Relaxed crystal structures

B2O3 (Cmc21), relaxed in r2SCAN:
{"group": "Cmc2_1", "cell": {"a": 7.809, "b": 4.617, "c": 4.132}, "sites": [["B", "8b", 0.1651, 0.1591, 0.4335], ["O", "4a", 0, 0.2453, 0.501], ["O", "8b", 0.2909, 0.3696, 0.5829]]}

LaBO3 (Pnma), relaxed in r2SCAN:
{"group": "Pmcn", "cell": {"a": 5.116, "b": 8.263, "c": 5.866}, "sites": [["La", "4c", 0.25, 0.4155, 0.7565], ["B", "4c", 0.25, 0.7606, 0.9175], ["O", "4c", 0.25, 0.926, 0.9041], ["O", "8d", 0.4817, 0.6765, 0.9133]]}

Al3BO6 (P21), relaxed in r2SCAN:
{"group": "P2_1", "cell": {"a": 5.532, "b": 4.298, "c": 7.063, "beta": 101.13}, "sites": [["Al", "2a", 0.4007, 0.2795, 0.6537], ["Al", "2a", 0.929, 0.2858, 0.6452], ["Al", "2a", 0.7603, 0.27, 0.0402], ["B", "2a", 0.6962, 0.849, 0.7838], ["O", "2a", 0.6945, 0.5129, 0.7861], ["O", "2a", 0.6425, 1.0077, 0.5858], ["O", "2a", 0.9341, 0.9972, 0.8769], ["O", "2a", 0.506, 0.9979, 0.8795], ["O", "2a", 0.146, 0.0395, 0.5551], ["O", "2a", 0.1966, 0.4945, 0.7721]]}

LuAlB2O6 (C2/c), relaxed in r2SCAN:
{"group": "C2/c", "cell": {"a": 8.823, "b": 8.148, "c": 4.893, "beta": 106.07}, "sites": [["Al", "4e", 0, 0.9024, 0.25], ["Lu", "4e", 0, 0.3242, 0.25], ["B", "8f", 0.2868, 0.0921, 0.2206], ["O", "8f", 0.1148, 0.0853, 0.137], ["O", "8f", 0.3595, 0.2465, 0.318], ["O", "8f", 0.349, 0.0258, 0.9859]]}

Al3BO6 (P-1), relaxed in r2SCAN:
{"group": "P-1", "cell": {"a": 4.692, "b": 5.318, "c": 7.592, "alpha": 87.85, "beta": 65.64, "gamma": 72.69}, "sites": [["Al", "1b", 0, 0, 0.5], ["Al", "1g", 0, 0.5, 0.5], ["Al", "2i", 0.3554, 0.6876, 0.134], ["Al", "2i", 0.667, 0.8506, 0.3069], ["B", "2i", -0.0119, 0.2681, 0.1223], ["O", "2i", 0.2933, 0.1843, 0.9421], ["O", "2i", 0.6903, 0.3474, 0.0859], ["O", "2i", -0.0068, 0.0245, 0.2401], ["O", "2i", -0.006, 0.4971, 0.2499], ["O", "2i", 0.3095, 0.166, 0.4473], ["O", "2i", 0.3174, 0.6942, 0.3868]]}

Al3BO6 (Pmn21), relaxed in r2SCAN:
{"group": "Pmn2_1", "cell": {"a": 8.141, "b": 4.783, "c": 4.296}, "sites": [["Al", "2a", 0, 0.2603, 0.29], ["Al", "4b", 0.197, 0.7334, 0.266], ["B", "2a", 0, 0.9063, 0.854], ["O", "2a", 0, 0.9172, 0.5221], ["O", "2a", 0, 0.6392, 0.03], ["O", "4b", 0.1448, 0.0633, -0.0004], ["O", "4b", 0.1686, 0.417, 0.4823]]}

Al3BO6 (P21), relaxed in LDA:
{"group": "P2_1", "cell": {"a": 5.499, "b": 4.267, "c": 6.997, "beta": 101.15}, "sites": [["Al", "2a", 0.4011, 0.2795, 0.6542], ["Al", "2a", 0.9291, 0.2841, 0.6456], ["Al", "2a", 0.7604, 0.2728, 0.0404], ["B", "2a", 0.6961, 0.8487, 0.784], ["O", "2a", 0.6947, 0.5118, 0.7867], ["O", "2a", 0.6424, 0.0059, 0.5856], ["O", "2a", 0.934, 0.9978, 0.8771], ["O", "2a", 0.5063, 0.9981, 0.88], ["O", "2a", 0.1468, 0.037, 0.556], ["O", "2a", 0.1964, 0.4947, 0.7723]]}
